Relaxed structures: Fm-3m Cu(110) on I4/m XeIF7(112)

9 cells of Cu(110) on 1 of XeIF7(112), with [1-1-4] along [11-1]; the film is strained by −1.8% and −2.1% in the plane and +1.9% along its normal. The learned potential PET-MAD placed the film on the substrate, for up to three pairs of terminations. DFT then relaxed up to 6 Å on each side of the interface, with the rest of the substrate held and the rest of the film rigid, and the same atoms of each slab alone.

The interface (Cu90F70I10Xe10), relaxed in r2SCAN+rVV10:
180
Lattice="7.4328 0 0 0 10.4867 0 0 0 46.08" pbc="T T F"
F 1.576 4.207 6.922
F 1.447 6.77 7.664
F 4.295 6.958 7.722
F 0.592 9.487 7.699
F 2.874 10.424 7.685
F 1.099 1.565 8.147
F 5.06 4.382 8.335
I 2.294 5.216 8.385
Xe 5.624 2.54 8.918
Xe 5.676 7.718 8.979
I 1.592 10.43 9.034
F 0.582 4.982 9.077
F 2.571 3.578 9.345
F 6.205 0.669 9.462
F 2.502 8.8 9.48
F 2.984 0.909 9.929
F 2.547 6.135 10.047
F 7.069 8.531 10.222
F 0.595 1.85 11.273
F 4.578 9.553 11.334
F 4.397 4.325 11.503
F 6.644 5.252 11.578
F 5.043 1.629 11.822
F 4.884 6.88 12.015
F 1.389 9.742 12.043
I 5.953 0.005 12.279
Xe 1.92 2.622 12.604
Xe 1.92 7.865 12.604
I 5.325 5.243 12.914
F 2.463 5.979 13.149
F 6.378 8.869 13.19
F 6.219 3.626 13.348
F 4.644 0 13.591
F 6.857 0.939 13.671
F 6.698 6.182 13.829
F 3.25 3.392 13.94
F 4.288 7.095 14.983
F 0.841 4.304 15.094
F 2.895 0 15.332
F 0.681 9.548 15.253
F 1.319 6.861 15.575
F 1.16 1.618 15.734
F 5.075 4.508 15.774
I 2.214 5.243 16.01
Xe 5.619 2.622 16.32
Xe 5.619 7.865 16.32
I 1.591 0 16.63
F 6.162 0.736 16.866
F 2.644 3.626 16.906
F 2.485 8.869 17.065
F 0.91 5.243 17.308
F 3.123 6.182 17.387
F 2.964 0.939 17.546
F 6.949 8.635 17.657
F 0.554 1.852 18.7
F 4.539 9.548 18.811
F 4.38 4.304 18.969
F 6.593 5.243 19.049
F 5.018 1.618 19.292
F 4.859 6.861 19.45
F 1.341 9.751 19.491
I 5.912 0 19.726
Xe 1.936 2.596 20.012
Xe 1.906 7.865 20.016
I 5.28 5.235 20.348
F 2.491 6.021 20.546
F 6.348 8.874 20.638
F 6.21 3.654 20.817
F 4.596 0.007 21.029
F 6.849 0.906 21.115
F 3.313 3.304 21.278
F 6.6 6.213 21.309
F 1.031 4.583 22.465
F 1.993 6.668 23.414
F 3.228 10.422 23.501
F 1.765 2.174 23.555
F 3.332 4.699 23.705
F 0.781 10.425 23.751
Xe 5.645 2.545 23.943
I 1.54 5.06 24.201
F 7.329 5.989 24.32
I 2.097 0.718 24.776
Xe 5.124 8.025 25.05
F 2.357 6.016 25.749
F 1.981 9.464 25.658
F 0.445 1.135 25.907
F 4.094 0.571 26.218
F 2.698 3.058 26.241
F 7.191 4.401 26.444
F 0.407 7.423 26.898
Cu 3.698 1.935 27.752
Cu 6.973 3.067 27.843
Cu 2.846 4.233 27.817
Cu 6.11 5.406 27.765
Cu 2.063 6.561 27.797
Cu 5.274 7.735 27.812
Cu 1.236 8.987 27.804
Cu 0.334 0.767 27.912
Cu 4.517 10.065 27.863
Cu 4.081 5.981 29.031
Cu 2.429 0.173 29.091
Cu 5.724 1.357 29.098
Cu 1.617 2.5 29.122
Cu 4.905 3.664 29.079
Cu 0.799 4.833 29.126
Cu 7.355 7.149 29.087
Cu 3.261 8.329 29.079
Cu 6.548 9.491 29.099
Cu 3.67 1.917 30.327
Cu 2.858 4.26 30.347
Cu 6.136 5.41 30.325
Cu 2.03 6.585 30.326
Cu 5.311 7.735 30.338
Cu 1.191 8.908 30.328
Cu 0.361 0.751 30.364
Cu 6.975 3.081 30.352
Cu 4.499 10.073 30.353
Cu 4.911 3.668 31.645
Cu 7.391 7.16 31.629
Cu 3.256 8.322 31.649
Cu 2.436 0.17 31.655
Cu 5.731 1.332 31.663
Cu 1.614 2.504 31.662
Cu 0.775 4.832 31.652
Cu 4.084 5.999 31.653
Cu 6.563 9.486 31.657
Cu 0.371 0.752 32.926
Cu 3.675 1.92 32.928
Cu 6.972 3.082 32.929
Cu 2.847 4.251 32.923
Cu 6.149 5.417 32.925
Cu 2.015 6.575 32.923
Cu 5.326 7.742 32.921
Cu 1.196 8.907 32.921
Cu 4.495 10.068 32.93
Cu 2.433 0.17 34.229
Cu 5.737 1.335 34.229
Cu 1.607 2.5 34.229
Cu 4.911 3.665 34.229
Cu 0.781 4.83 34.229
Cu 4.085 5.995 34.229
Cu 7.388 7.161 34.229
Cu 3.259 8.326 34.229
Cu 6.563 9.491 34.229
Cu 0.368 0.752 35.489
Cu 3.672 1.917 35.489
Cu 6.975 3.082 35.489
Cu 2.846 4.247 35.489
Cu 6.149 5.413 35.489
Cu 2.02 6.578 35.489
Cu 5.324 7.743 35.489
Cu 1.194 8.908 35.489
Cu 4.498 10.073 35.489
Cu 2.434 0.167 36.75
Cu 5.737 1.332 36.75
Cu 1.608 2.497 36.75
Cu 4.911 3.662 36.75
Cu 0.782 4.827 36.75
Cu 4.085 5.993 36.75
Cu 7.389 7.158 36.75
Cu 3.26 8.323 36.75
Cu 6.563 9.488 36.75
Cu 0.367 0.752 38.055
Cu 3.671 1.917 38.055
Cu 6.974 3.082 38.055
Cu 2.845 4.247 38.055
Cu 6.149 5.413 38.055
Cu 2.019 6.578 38.055
Cu 5.323 7.743 38.055
Cu 1.193 8.908 38.055
Cu 4.497 10.073 38.055
Cu 2.431 0.17 39.23
Cu 5.734 1.335 39.23
Cu 1.605 2.501 39.23
Cu 4.909 3.666 39.23
Cu 0.779 4.831 39.23
Cu 4.083 5.996 39.23
Cu 7.386 7.161 39.23
Cu 3.257 8.326 39.23
Cu 6.56 9.492 39.23

The strained slab of Fm-3m Cu(110) alone (Cu90), relaxed in r2SCAN+rVV10:
90
Lattice="7.4328 0 0 0 10.4867 0 0 0 25.6" pbc="T T F"
Cu 0.376 0.749 7.083
Cu 3.681 1.915 7.083
Cu 6.982 3.079 7.083
Cu 2.856 4.246 7.083
Cu 6.156 5.409 7.083
Cu 2.03 6.576 7.083
Cu 5.33 7.74 7.083
Cu 1.204 8.906 7.083
Cu 4.505 10.071 7.083
Cu 2.441 0.167 8.261
Cu 5.745 1.331 8.262
Cu 1.616 2.498 8.26
Cu 4.919 3.662 8.263
Cu 0.79 4.828 8.259
Cu 4.093 5.993 8.263
Cu 7.396 7.157 8.259
Cu 3.267 8.323 8.263
Cu 6.571 9.487 8.26
Cu 0.377 0.749 9.584
Cu 3.68 1.914 9.585
Cu 6.985 3.08 9.584
Cu 2.854 4.244 9.585
Cu 6.159 5.41 9.584
Cu 2.028 6.575 9.584
Cu 5.333 7.74 9.584
Cu 1.202 8.905 9.584
Cu 4.507 10.071 9.585
Cu 2.441 0.166 10.856
Cu 5.746 1.332 10.856
Cu 1.616 2.496 10.856
Cu 4.92 3.662 10.856
Cu 0.79 4.827 10.856
Cu 4.094 5.992 10.856
Cu 7.397 7.157 10.856
Cu 3.268 8.322 10.856
Cu 6.571 9.488 10.856
Cu 0.377 0.749 12.148
Cu 3.681 1.914 12.148
Cu 6.984 3.079 12.148
Cu 2.855 4.244 12.148
Cu 6.158 5.41 12.148
Cu 2.029 6.575 12.148
Cu 5.332 7.74 12.148
Cu 1.203 8.905 12.148
Cu 4.507 10.07 12.148
Cu 2.442 0.166 13.435
Cu 5.745 1.331 13.435
Cu 1.616 2.497 13.435
Cu 4.92 3.662 13.435
Cu 0.79 4.827 13.435
Cu 4.094 5.992 13.435
Cu 7.397 7.157 13.435
Cu 3.268 8.322 13.435
Cu 6.571 9.488 13.435
Cu 0.377 0.749 14.695
Cu 3.681 1.914 14.695
Cu 6.984 3.079 14.695
Cu 2.855 4.244 14.695
Cu 6.158 5.409 14.695
Cu 2.029 6.574 14.695
Cu 5.332 7.74 14.695
Cu 1.203 8.905 14.695
Cu 4.507 10.07 14.695
Cu 2.443 0.163 15.956
Cu 5.746 1.328 15.956
Cu 1.617 2.494 15.956
Cu 4.92 3.659 15.956
Cu 0.791 4.824 15.956
Cu 4.094 5.989 15.956
Cu 7.398 7.154 15.956
Cu 3.268 8.319 15.956
Cu 6.572 9.485 15.956
Cu 0.376 0.749 17.261
Cu 3.68 1.914 17.261
Cu 6.983 3.079 17.261
Cu 2.854 4.244 17.261
Cu 6.157 5.409 17.261
Cu 2.028 6.574 17.261
Cu 5.332 7.74 17.261
Cu 1.202 8.905 17.261
Cu 4.506 10.07 17.261
Cu 2.44 0.167 18.437
Cu 5.743 1.332 18.437
Cu 1.614 2.497 18.437
Cu 4.917 3.662 18.437
Cu 0.788 4.827 18.437
Cu 4.092 5.993 18.437
Cu 7.395 7.158 18.437
Cu 3.266 8.323 18.437
Cu 6.569 9.488 18.437
